Relaxed structures: amorphous Si65B23Al12 oxide

A learned potential made each cell by melting and quenching, and DFT then relaxed it at 0 K.

A cell of the glass, with its volume free (Al4B8O64Si23), relaxed in r2SCAN+rVV10:
99
Lattice="11.2328 0 0 0 11.2328 0 0 0 11.2328" pbc="T T T"
O 7.638 0.084 0.091
O 5.388 1.465 0.142
O 8.507 7.856 0.142
O 10.606 3.45 0.508
O 5.411 10.078 0.537
Si 9.167 0.191 0.568
Si 6.196 0.23 0.79
O 9.861 9.972 0.793
O 4.234 3.729 0.862
Si 9.16 8.635 1.396
O 1.77 3.316 1.884
O 9.226 1.02 1.957
Al 0.131 3.756 1.986
Si 3.304 3.665 2.208
O 7.88 9.074 2.279
O 6.447 0.295 2.395
O 10.1 7.758 2.368
O 10.885 5.251 2.637
O 2.691 9.375 2.727
O 3.349 5.204 2.772
B 2.969 10.679 3.037
B 9.844 1.412 3.065
O 1.302 7.252 3.096
O 4.298 11.053 3.074
O 10.093 2.849 3.153
Si 11.033 6.714 3.208
B 5.601 10.759 3.171
O 3.946 2.655 3.271
O 2.063 0.371 3.355
O 8.098 4.89 3.594
Si 2.324 8.256 3.809
Si 7.527 9.019 3.847
O 5.615 5.649 3.988
O 6.085 9.749 3.979
O 10.255 0.613 4.053
Si 4.01 5.837 4.07
Al 2.919 1.631 4.235
Si 9.005 3.655 4.159
O 3.644 7.399 4.22
O 7.499 7.458 4.308
Si 7.118 5.904 4.422
O 8.051 2.418 4.578
O 8.69 9.735 4.686
O 1.72 2.81 4.812
O 10.707 6.626 4.819
O 1.706 8.914 5.146
Si 9.729 10.846 5.221
O 9.789 4.206 5.435
O 3.495 5.078 5.414
O 3.685 0.762 5.577
O 6.324 0.91 5.809
O 10.987 10.103 5.841
Si 7.745 1.633 6
O 7.284 5.542 6.038
Si 10.571 5.524 6.01
B 0.985 9.573 6.083
Si 1.262 3.22 6.25
O 8.92 0.546 6.271
Si 4.944 0.36 6.467
O 0.723 4.748 6.479
O 5.234 10.015 6.802
O 0.416 2.011 6.897
Si 3.769 4.617 6.907
O 7.723 2.738 7.152
O 2.781 3.249 7.225
O 5.191 3.996 7.164
Al 6.865 4.194 7.181
O 9.727 6.263 7.166
O 1.511 9.639 7.347
Al 8.04 6.599 7.355
O 7.164 8.08 7.413
O 4.637 7.566 7.656
Si 5.733 8.784 7.735
O 4.677 1.17 7.882
O 3.26 5.68 7.975
B 3.494 7.011 8.16
Si 0.553 1.412 8.404
Si 3.457 2.078 8.377
O 7.44 5.266 8.512
B 1.075 10.136 8.546
O 0.084 11.111 8.598
O 2.148 1.23 8.682
O 2.533 7.673 8.839
O 11.176 2.618 9.269
O 5.763 9.366 9.251
O 3.874 2.903 9.668
B 2.631 8.692 9.736
O 1.695 9.7 9.697
O 8.769 3.51 9.959
Si 7.55 4.54 10.022
O 6.205 3.719 10.278
Si 10.091 2.705 10.465
O 9.865 1.114 10.706
O 3.647 8.641 10.65
Si 5.243 8.895 10.708
Si 4.932 2.942 10.901
O 7.651 5.739 11.072
O 6.115 7.564 11.111
B 7.396 7.079 11.194

A cell of the glass, with its volume free (Al4B8O64Si23), relaxed in r2SCAN+rVV10:
99
Lattice="10.8207 0 0 0 10.8207 0 0 0 10.8207" pbc="T T T"
O 4.642 10.06 0.212
B 0.849 4.587 0.509
Si 5.932 9.127 0.457
O 0.038 9.787 0.459
B 10.116 6.689 0.635
O 5.536 7.572 0.645
O 6.997 1.538 0.742
O 8.585 3.558 0.76
O 2.639 0.974 0.914
O 0.721 3.32 0.885
O 6.351 5.002 0.901
Si 8.552 1.957 1.022
O 10.81 5.564 1.146
O 9.246 7.339 1.448
Al 2.049 2.432 1.614
Si 5.865 6.336 1.637
B 0.483 9.513 1.744
O 6.673 9.61 1.835
O 1.274 8.419 1.973
O 3.098 3.663 2.236
O 9.266 1.62 2.428
O 4.546 5.952 2.411
O 2.013 6.093 2.568
O 6.977 6.791 2.724
O 0.077 10.347 2.796
Si 3.296 5.103 2.894
Si 8.571 6.842 2.883
B 1.793 7.572 3.036
O 1.115 1.894 3.132
Al 0.243 5.479 3.06
Si 10.497 1.013 3.271
O 9.321 5.495 3.287
Si 6.176 10.197 3.26
O 6.602 0.918 3.389
O 4.56 10.046 3.396
O 2.957 7.996 3.723
O 0.798 4.105 3.932
O 0.588 7.137 3.899
O 8.929 7.973 4
B 1.283 2.909 4.197
O 5.237 2.899 4.352
O 3.522 4.932 4.509
Si 3.601 9.282 4.462
O 6.854 9.446 4.561
Si 6.473 1.897 4.67
O 10.135 1.324 4.814
O 7.862 2.713 4.858
Si 10.23 7.697 4.911
O 2.337 10.151 4.998
O 1.923 2.466 5.289
Si 4.527 3.967 5.313
O 10.679 9.092 5.579
Si 9.185 2.318 5.736
O 4.615 9.052 5.783
O 5.76 4.854 5.93
O 9.964 6.453 5.905
O 6.133 1.051 6.007
Si 6.234 8.953 5.954
O 9.964 3.687 6.117
Si 1.376 9.403 6.098
O 6.47 7.373 6.254
O 2.027 7.984 6.406
B 2.531 2.643 6.505
O 3.733 3.308 6.57
Si 10.513 5.108 6.663
O 1.298 5.173 6.72
Si 5.699 6.129 6.862
O 8.729 1.469 7.016
Al 2.23 6.539 7.249
Al 7.191 0.771 7.341
O 7.114 9.66 7.293
O 4.069 6.291 7.402
O 1.282 10.356 7.357
O 2.031 2.063 7.627
O 9.862 5.311 8.142
O 8.42 7.599 8.331
Si 1.758 0.66 8.381
O 5.983 5.887 8.47
B 4.638 5.947 8.727
Si 7.935 9.081 8.744
O 6.656 0.893 8.947
O 1.968 6.729 8.942
Si 9.197 6.396 9.101
O 9.252 9.95 9.078
O 3.06 0.173 9.201
O 0.538 0.785 9.403
O 6.727 3.39 9.709
O 3.934 5.71 9.814
B 2.521 5.877 9.789
O 6.913 9.118 9.977
Si 6.264 1.885 10.132
O 8.169 5.63 10.052
Si 10.216 10.76 10.142
O 10.27 7.021 10.151
O 4.683 1.83 10.415
Si 3.728 0.534 10.637
O 1.874 5 10.577
O 9.333 1.111 10.748
Si 7.46 4.388 10.747

A cell of the glass, with its volume free (Al4B8O64Si23), relaxed in r2SCAN+rVV10:
99
Lattice="11.3722 0 0 0 11.3722 0 0 0 11.3722" pbc="T T T"
O 6.47 2.68 0.15
Al 9.395 6.838 0.136
O 6.045 7.302 0.076
O 3.374 10.257 0.215
B 7.158 6.318 0.264
Si 6.911 1.186 0.593
Si 4.947 10.288 0.605
O 10.628 5.763 0.715
O 1.068 0.055 0.766
O 5.475 0.408 0.827
O 6.805 5.134 0.841
B 0.592 1.343 0.859
Si 0.789 6.206 0.975
O 4.4 4.174 1.05
Si 5.963 3.842 1.166
O 1.897 5.037 1.15
O 8 7.145 1.199
O 5.561 9.314 1.693
O 7.763 1.277 1.981
O 0.119 1.828 2.049
Si 3.087 4.291 1.966
Al 6.498 7.865 2.03
O 2.562 2.796 2.321
O 0.894 7.037 2.382
O 6.328 3.337 2.679
O 5.475 6.793 2.89
Si 1.283 2.184 3.108
O 10.105 8.29 3.09
Si 7.445 2.283 3.215
O 3.525 5.031 3.346
O 7.654 8.332 3.53
Si 0.01 7.414 3.651
B 9.039 8.753 3.721
O 1.7 0.795 3.797
O 8.807 2.959 3.805
Si 4.466 6.212 3.969
O 2.88 9.791 3.957
O 4.301 0.636 4.24
O 0.787 3.259 4.209
O 6.832 1.426 4.436
O 10.736 6.155 4.42
O 3.382 7.284 4.497
Si 2.847 11.323 4.484
O 6.228 10.25 4.552
O 0.901 8.231 4.72
O 8.969 9.625 4.792
Si 5.736 0.389 4.933
B 8.72 3.844 4.851
Si 2.487 8.52 4.9
Si 7.363 9.235 4.955
O 7.508 4.431 5.059
B 1.527 3.714 5.271
O 5.292 5.791 5.311
O 2.75 3.153 5.521
O 9.782 4.116 5.664
Si 10.853 5.31 5.802
O 0.985 4.717 6.027
Si 6.281 4.743 6.048
O 2.556 11.214 6.081
O 5.383 3.378 6.193
O 7.157 8.496 6.365
O 5.66 0.368 6.527
O 2.785 8.889 6.471
Si 3.864 3.16 6.698
B 3.019 10.174 6.866
O 10.529 6.281 7.037
O 6.914 5.258 7.443
O 3.747 1.794 7.544
O 3.528 4.344 7.731
Si 4.687 0.516 7.823
B 10.388 7.283 7.935
Si 7.731 8.608 7.896
O 3.822 10.486 7.927
O 9.118 7.842 8.055
O 7.696 10.085 8.445
O 0.059 7.682 8.711
O 1.346 3.273 8.871
O 6.609 7.757 8.858
Al 6.815 5.855 9.028
O 5.611 0.68 9.094
Si 2.751 4.146 9.126
O 5.204 5.597 9.617
Al 6.858 11.014 9.615
O 2.806 5.652 9.714
B 4.02 6.271 9.695
O 2.191 0.599 9.835
O 4.067 7.674 9.771
Si 1.832 2.177 10.029
Si 5.565 8.122 10.136
O 3.234 3.025 10.246
O 1.108 9.612 10.213
Si 0.278 8.217 10.253
O 7.997 6.121 10.398
O 5.718 9.725 10.485
O 7.746 0.369 10.878
O 10.165 8.255 10.891
Si 1.96 10.771 10.931
O 1.201 7.219 11.145
O 0.704 2.223 11.189

A cell of the glass, with its volume free (Al4B8O62Si22), relaxed in r2SCAN+rVV10:
96
Lattice="11.0485 0 0 0 11.0485 0 0 0 11.0485" pbc="T T T"
Si 9.739 1.061 0.013
O 2.699 1.738 0.132
O 8.84 4.711 0.169
O 8.728 8.855 0.327
O 8.237 1.353 0.522
Si 3.573 0.508 0.713
O 4.788 3.515 0.747
B 0.877 5.258 0.661
Si 10.217 9.386 0.754
O 6.589 5.964 0.923
O 10.356 10.987 1.022
Al 2.79 3.155 1.144
O 2.057 4.699 1.052
B 5.476 2.474 1.436
O 0.152 6.079 1.509
O 4.09 6.933 1.533
O 4.797 1.316 1.551
O 6.204 8.468 1.642
Si 5.77 6.935 1.858
O 6.673 2.584 2.026
Si 7.765 1.341 2.068
O 10.667 8.643 2.097
O 2.949 10.881 2.053
O 7.326 10.855 2.333
O 1.992 7.654 2.384
Si 0.414 7.311 2.512
B 3.279 7.453 2.638
O 2.589 2.552 2.812
Si 6.814 9.418 2.807
O 8.886 1.7 3.149
Al 3.419 1.008 3.277
O 5.86 6.318 3.343
O 7.896 8.476 3.574
O 3.839 7.713 3.84
O 5.57 9.67 3.799
O 10.976 6.983 4.016
O 4.917 1.124 4.157
Al 1.672 2.669 4.383
O 8.966 3.954 4.424
Si 9.446 2.411 4.496
O 11.04 2.379 4.513
Si 5.073 6.948 4.636
O 2.431 1.087 4.878
O 8.12 6.019 4.895
Si 5.368 10.829 4.896
Si 7.837 7.6 4.957
O 2.444 3.977 5.157
B 8.695 4.883 5.367
O 4.312 5.9 5.54
O 6.267 7.697 5.48
Si 10.69 7.655 5.466
O 6.774 11.04 5.641
O 9.152 8.147 5.744
O 0.613 8.932 5.673
O 8.705 1.765 5.806
O 4.131 10.367 5.867
Si 3.273 4.853 6.202
Si 3.01 0.423 6.286
Si 7.431 1.133 6.584
O 11.023 6.525 6.553
O 8.916 4.658 6.712
O 6.286 2.206 7.021
B 0.8 5.534 6.988
O 2.158 5.681 7.048
O 4.287 3.993 7.112
Si 0.685 9.663 7.12
O 1.777 10.838 7.079
O 3.721 1.478 7.271
O 0.182 4.382 7.402
O 10.27 10.258 7.419
Si 4.832 2.587 7.648
B 9.866 4.295 7.619
O 7.911 0.342 7.894
O 1.096 8.55 8.22
Si 9.1 10.498 8.493
O 9.476 3.844 8.855
O 8.501 9.078 9.015
O 4.917 2.78 9.267
O 9.769 0.369 9.628
Si 1.405 8.51 9.804
O 6.64 4.589 9.894
O 8.02 6.987 10.018
O 4.117 5.299 10.09
B 8.405 8.307 10.14
O 2.514 9.664 10.104
Si 5.129 4.091 10.188
O 4.454 8.246 10.228
B 3.866 9.452 10.338
Si 10.026 3.966 10.378
O 1.93 7.108 10.375
O 0.297 4.868 10.521
O 0.051 8.938 10.542
Si 7.583 5.604 10.745
Al 3.592 6.804 10.698
O 4.475 10.594 10.812
O 10.441 2.516 11.004

A cell of the glass, with its volume free (Al4B8O64Si23), relaxed in r2SCAN+rVV10:
99
Lattice="11.5919 0 0 0 11.5919 0 0 0 11.5919" pbc="T T T"
O 6.234 0.585 0.009
B 0.38 8.372 0.048
O 4.589 10.176 0.068
O 10.642 3.785 0.178
Si 11.093 2.201 0.274
Si 4.785 3.26 0.261
O 8.301 9.064 0.44
O 1.071 2.072 0.542
O 4.098 4.695 0.561
O 1.606 8.348 0.576
O 10.794 8.237 0.708
O 8.452 4.6 0.778
O 2.765 0.211 1.119
B 9.833 4.297 1.119
O 3.84 7.182 1.352
O 10.171 1.593 1.475
O 6.212 5.971 1.519
Si 9.342 8.381 1.461
Si 3.931 10.732 1.461
Si 6.108 1.033 1.559
O 5.454 2.529 1.596
Si 4.575 5.788 1.618
O 8.72 6.936 1.831
Si 7.728 5.679 1.907
Si 2.592 8.077 1.886
O 7.587 1.038 2.189
O 3.25 9.517 2.276
O 5.121 11.525 2.274
O 10.239 4.477 2.412
Si 9.118 1.245 2.658
O 9.477 9.228 2.809
O 4.121 5.121 3.019
O 1.806 7.345 3.053
O 7.882 4.857 3.286
O 9.594 11.499 3.406
B 9.066 10.257 3.618
O 9.108 2.491 3.696
Si 9.27 4.09 3.687
B 4.68 4.946 4.226
O 5.726 5.732 4.598
Al 1.448 6.605 4.573
O 8.145 10.007 4.6
O 1.352 4.898 4.828
O 4.128 4.071 5.129
O 9.72 4.556 5.154
O 0.111 7.352 5.364
O 1.529 2.674 5.692
B 1.793 4.007 5.73
O 2.811 7.129 5.703
O 1.269 11.379 5.776
O 9.114 7.642 5.911
O 10.697 9.755 5.871
B 8.017 10.523 5.874
O 8.169 0.263 6.134
Si 6.157 5.782 6.162
Si 10.633 8.149 6.186
Al 2.005 1.209 6.368
B 3.881 4.59 6.413
O 7.415 4.818 6.45
O 6.474 7.346 6.383
Si 8.944 4.287 6.563
Si 11.571 10.917 6.619
O 10.675 0.684 6.757
O 2.611 4.457 6.84
O 8.942 2.707 6.866
B 2.46 7.415 6.878
Si 7.847 8.027 6.861
O 7.711 9.646 6.897
Si 9.158 1.125 7.09
O 4.873 5.295 7.051
O 3.03 0.9 7.679
O 9.645 5.148 7.741
O 10.887 8.003 7.817
O 2.04 7.754 8.012
O 0.396 10.363 8.072
O 8.151 7.337 8.298
O 8.882 0.763 8.636
Al 1.478 9.247 8.811
Si 8.898 6.015 8.909
Si 3.225 0.04 9.027
O 2.954 10.048 8.993
Si 10.451 8.166 9.352
O 4.79 0.154 9.487
O 9.387 9.32 9.646
O 7.883 5.133 9.707
O 10.025 6.703 9.894
O 6.802 10.071 10.121
O 2.169 0.612 10.15
Si 9.209 1.127 10.168
O 0.314 8.56 10.181
O 10.783 1.458 10.462
O 8.414 2.391 10.672
Si 8.316 9.959 10.684
Si 5.59 11.012 10.672
O 5.942 3.546 10.821
Al 7.599 3.858 10.777
O 8.886 11.408 11.065
O 3.592 2.33 11.339
Si 2.385 1.308 11.583

A cell of the glass, with its volume free (Al5B9O67Si23), relaxed in r2SCAN+rVV10:
104
Lattice="11.477 0 0 0 11.477 0 0 0 11.477" pbc="T T T"
B 8.513 0.915 0.13
O 3.265 10.081 0.125
O 9.754 1.448 0.238
O 1.082 5.868 0.186
Si 1.705 7.323 0.408
O 5.204 6.067 0.508
O 0.828 1.816 0.837
O 8.036 0.047 1.106
O 0.952 8.447 1.279
Si 3.856 10.978 1.309
O 3.423 0.996 1.407
O 9.539 6.837 1.359
O 5.448 10.794 1.376
O 3.057 7.308 1.558
Si 4.59 6.667 1.847
Al 2.147 2.098 1.861
O 2.753 3.723 2.071
Si 6.838 11.198 2.119
O 5.416 7.927 2.451
Al 2.126 8.623 2.549
B 9.235 7.37 2.559
O 3.174 10.151 2.741
O 6.64 1.021 3.048
O 4.485 5.553 2.968
O 7.926 7.337 3.016
O 7.12 9.875 3.071
Si 3.736 4.135 3.253
O 10.187 7.96 3.308
Si 6.718 8.332 3.324
O 4.881 3.004 3.424
O 1.625 1.6 3.455
O 10.491 2.621 3.752
O 1.371 8.062 3.98
Si 5.592 1.722 4.055
O 4.455 0.562 4.32
Si 0.38 2.004 4.335
Si 11.315 8.437 4.317
Si 3.558 10.729 4.339
O 11.268 10.044 4.461
O 3.006 4.42 4.667
O 10.066 5.476 4.845
O 4.437 9.474 4.868
Al 10.314 3.792 5.046
O 6.319 8.102 4.97
O 2.222 10.813 5.156
O 0.689 3.397 5.287
O 6.386 2.184 5.373
O 0.13 0.908 5.495
B 5.557 9.184 5.568
Si 0.648 10.886 5.573
O 6.45 4.869 5.723
O 10.853 7.84 5.808
Si 1.998 4.171 5.884
Al 6.706 6.54 6.141
Si 9.852 6.461 6.099
O 8.358 6.927 6.293
Si 6.404 3.424 6.449
O 9.71 3.101 6.463
O 1.441 5.525 6.514
O 6.032 9.853 6.621
O 2.76 3.321 7.023
O 0.508 10.225 7.007
B 8.863 2.666 7.385
O 5.084 3.218 7.366
O 10.54 5.887 7.443
O 5.545 6.898 7.373
Al 11.4 8.685 7.438
O 7.604 3.214 7.497
B 3.927 3.906 7.469
O 4.223 0.071 7.653
Si 0.655 6.022 7.84
O 3.921 5.211 7.876
Si 5.689 10.877 7.867
O 6.88 0.463 8.023
O 1.039 7.554 8.063
B 5.029 5.969 8.213
O 9.181 1.648 8.267
O 9.933 8.647 8.258
B 3.127 11.178 8.403
O 2.148 0.598 8.732
O 3.093 9.888 8.895
Si 8.15 0.674 9.034
O 7.427 8.565 8.951
O 0.862 5.107 9.159
Si 8.906 9.13 9.336
O 5.636 10.064 9.266
O 5.6 5.703 9.439
O 8.87 10.742 9.394
B 1.095 0.326 9.605
B 6.259 8.904 9.574
O 0.182 1.289 9.855
Si 2.37 9.615 10.315
O 1.043 10.569 10.261
O 7.709 1.198 10.515
O 10.235 6.064 10.465
O 2.195 8.013 10.515
O 5.716 8.106 10.537
Si 0.072 5.124 10.573
Si 6.101 6.53 10.714
O 9.203 8.483 10.814
O 11.076 3.652 10.971
O 7.662 6.312 11.039
Si 11.188 2.042 11.228
Si 9.146 6.927 11.271
